Relaxed structures: Fm-3m NaBr(100) on Ibam Na3AgO2(110)

4 cells of NaBr(100) on 2 of Na3AgO2(110), with [001] along [001]; the film is strained by +2.3% and −1.0% in the plane and +0.0% along its normal. The learned potential PET-MAD placed the film on the substrate, for up to three pairs of terminations. DFT then relaxed up to 6 Å on each side of the interface, with the rest of the substrate held and the rest of the film rigid, and the same atoms of each slab alone.

The interface (20 Ag, 28 Br, 88 Na and 40 O atoms), relaxed in r2SCAN+rVV10:
176
Lattice="5.8319 0 0 0 12.0514 0 0 0 57.6" pbc="T T F"
Na 4.107 0.372 6.806
Na 1.192 6.398 6.806
O 5.536 1.925 7.298
O 2.62 7.951 7.298
Na 4.37 3.701 7.922
Na 1.454 9.727 7.922
Na 1.273 3.345 7.961
Na 4.189 9.371 7.961
O 0.104 5.243 8.487
O 3.02 11.269 8.487
Ag 2.864 1.202 9.136
Ag 5.78 7.227 9.136
Ag 5.754 1.171 9.185
Ag 2.838 7.196 9.185
O 2.88 3.207 9.718
O 5.796 9.233 9.718
Na 1.472 4.893 10.31
Na 4.392 4.91 10.305
Na 1.476 10.936 10.305
Na 4.388 10.919 10.31
O 0.014 0.518 11.162
O 2.93 6.544 11.162
Na 4.363 2.386 11.547
Na 1.447 8.412 11.547
Na 1.443 2.382 11.552
Na 4.359 8.408 11.552
O 5.826 4.226 11.988
O 2.91 10.252 11.988
Na 1.458 5.903 12.81
Na 4.374 5.903 12.81
Na 1.458 11.929 12.81
Na 4.374 11.929 12.81
O 2.916 1.617 13.293
O 0 7.643 13.293
Ag 0 3.59 13.968
Ag 2.916 3.59 13.968
Ag 0 9.616 13.968
Ag 2.916 9.616 13.968
O 2.916 5.564 14.643
O 0 11.589 14.643
Na 1.458 1.278 15.127
Na 4.374 1.278 15.127
Na 1.458 7.303 15.127
Na 4.374 7.303 15.127
O 0 2.949 15.952
O 2.916 8.975 15.952
Na 1.458 4.799 16.381
Na 4.374 4.799 16.381
Na 1.458 10.825 16.381
Na 4.374 10.825 16.381
O 2.916 0.623 16.81
O 0 6.649 16.81
Na 1.458 2.295 17.636
Na 4.374 2.295 17.636
Na 1.458 8.32 17.636
Na 4.374 8.32 17.636
O 2.916 4.035 18.119
O 0 10.06 18.119
Ag 0 6.008 18.794
Ag 2.916 6.008 18.794
Ag 0 12.034 18.794
Ag 2.916 12.034 18.794
O 0 1.955 19.469
O 2.916 7.981 19.469
Na 1.458 3.695 19.952
Na 4.374 3.695 19.952
Na 1.458 9.721 19.952
Na 4.374 9.721 19.952
O 0 5.367 20.778
O 2.916 11.392 20.778
Na 1.458 1.191 21.207
Na 4.374 1.191 21.207
Na 1.458 7.217 21.207
Na 4.374 7.217 21.207
O 2.916 3.041 21.636
O 0 9.067 21.636
Na 1.458 4.712 22.461
Na 4.374 4.712 22.461
Na 1.458 10.738 22.461
Na 4.374 10.738 22.461
O 0 0.426 22.945
O 2.916 6.452 22.945
Ag 0 2.4 23.62
Ag 2.916 2.4 23.62
Ag 0 8.425 23.62
Ag 2.916 8.425 23.62
O 0 4.373 24.294
O 2.916 10.398 24.294
Na 1.458 0.087 24.778
Na 4.374 0.087 24.778
Na 1.458 6.113 24.778
Na 4.374 6.113 24.778
O 2.917 1.76 25.612
O 0.01 7.789 25.599
Na 4.372 9.625 26.027
Na 1.489 3.598 26.054
Na 4.39 3.599 26.064
Na 1.455 9.63 26.051
O 5.808 11.489 26.435
O 2.924 5.456 26.463
Na 1.423 1.076 27.309
Na 4.337 1.104 27.325
Na 1.483 7.105 27.279
Na 4.391 7.119 27.259
O 0.035 2.767 27.918
O 2.928 8.824 27.86
Ag 0.102 4.786 28.402
Ag 5.793 10.819 28.396
Ag 3.052 4.85 28.469
Ag 2.934 10.816 28.466
O 5.83 6.785 29.019
O 2.791 0.741 29.129
Na 1.697 2.701 29.629
Na 1.401 8.434 29.636
Na 4.444 8.486 29.599
Na 4.401 2.254 29.798
O 5.825 10.095 30.32
O 3.317 4.12 30.387
Na 4.908 5.671 30.738
Na 1.579 11.638 30.706
Na 4.548 10.562 32.086
Br 3.735 7.662 32.524
Na 3.306 4.204 32.592
Br 3.841 1.335 32.849
Br 0.521 4.506 33.029
Na 0.856 7.752 33.169
Na 0.856 1.567 33.431
Br 1.256 10.684 33.357
Br 3.674 4.499 35.923
Na 3.787 1.413 36.004
Na 0.761 4.538 36.021
Br 0.853 7.506 36.009
Na 3.768 7.535 36.005
Na 0.944 10.545 36.147
Br 3.877 10.495 36.11
Br 0.868 1.55 36.166
Na 0.864 1.489 39.004
Br 3.78 1.489 39.004
Br 0.864 4.502 39.004
Na 3.78 4.502 39.004
Na 0.864 7.514 39.004
Br 3.78 7.514 39.004
Br 0.864 10.527 39.004
Na 3.78 10.527 39.004
Br 0.864 1.489 41.949
Na 3.78 1.489 41.949
Na 0.864 4.502 41.949
Br 3.78 4.502 41.949
Br 0.864 7.514 41.949
Na 3.78 7.514 41.949
Na 0.864 10.527 41.949
Br 3.78 10.527 41.949
Na 0.864 1.489 44.894
Br 3.78 1.489 44.894
Br 0.864 4.502 44.894
Na 3.78 4.502 44.894
Na 0.864 7.514 44.894
Br 3.78 7.514 44.894
Br 0.864 10.527 44.894
Na 3.78 10.527 44.894
Br 0.868 1.487 47.823
Br 3.784 4.5 47.823
Br 0.868 7.513 47.823
Br 3.784 10.526 47.823
Na 3.791 1.495 47.858
Na 0.875 4.508 47.858
Na 3.791 7.52 47.858
Na 0.875 10.533 47.858
Na 0.869 1.489 50.716
Na 3.785 4.502 50.716
Na 0.869 7.514 50.716
Na 3.785 10.527 50.716
Br 3.784 1.486 50.844
Br 0.868 4.498 50.844
Br 3.784 7.511 50.844
Br 0.868 10.524 50.844

The strained slab of Fm-3m NaBr(100) alone (28 Br and 28 Na atoms), relaxed in r2SCAN+rVV10:
56
Lattice="5.8319 0 0 0 12.0514 0 0 0 32" pbc="T T F"
Br 3.796 1.469 7.106
Br 0.885 4.483 7.11
Br 3.798 7.495 7.109
Br 0.875 10.502 7.11
Na 0.883 1.485 7.241
Na 3.802 4.485 7.232
Na 0.88 7.494 7.238
Na 3.789 10.504 7.237
Br 0.875 1.466 10.122
Na 3.792 1.464 10.08
Na 0.878 4.48 10.085
Br 3.792 4.48 10.122
Br 0.877 7.492 10.124
Na 3.794 7.492 10.081
Na 0.874 10.505 10.084
Br 3.787 10.505 10.123
Na 0.873 1.467 13.053
Br 3.789 1.467 13.053
Br 0.873 4.48 13.053
Na 3.789 4.48 13.053
Na 0.873 7.493 13.053
Br 3.789 7.493 13.053
Br 0.873 10.506 13.053
Na 3.789 10.506 13.053
Br 0.873 1.467 15.998
Na 3.789 1.467 15.998
Na 0.873 4.48 15.998
Br 3.789 4.48 15.998
Br 0.873 7.493 15.998
Na 3.789 7.493 15.998
Na 0.873 10.506 15.998
Br 3.789 10.506 15.998
Na 0.873 1.467 18.943
Br 3.789 1.467 18.943
Br 0.873 4.48 18.943
Na 3.789 4.48 18.943
Na 0.873 7.493 18.943
Br 3.789 7.493 18.943
Br 0.873 10.506 18.943
Na 3.789 10.506 18.943
Br 0.877 1.466 21.873
Na 3.8 1.473 21.908
Na 0.884 4.486 21.908
Br 3.793 4.478 21.873
Br 0.877 7.491 21.873
Na 3.8 7.499 21.908
Na 0.884 10.512 21.908
Br 3.793 10.504 21.873
Na 0.878 1.467 24.765
Na 3.794 4.48 24.765
Na 0.878 7.493 24.765
Na 3.794 10.506 24.765
Br 3.793 1.464 24.894
Br 0.877 4.477 24.894
Br 3.793 7.49 24.894
Br 0.877 10.503 24.894
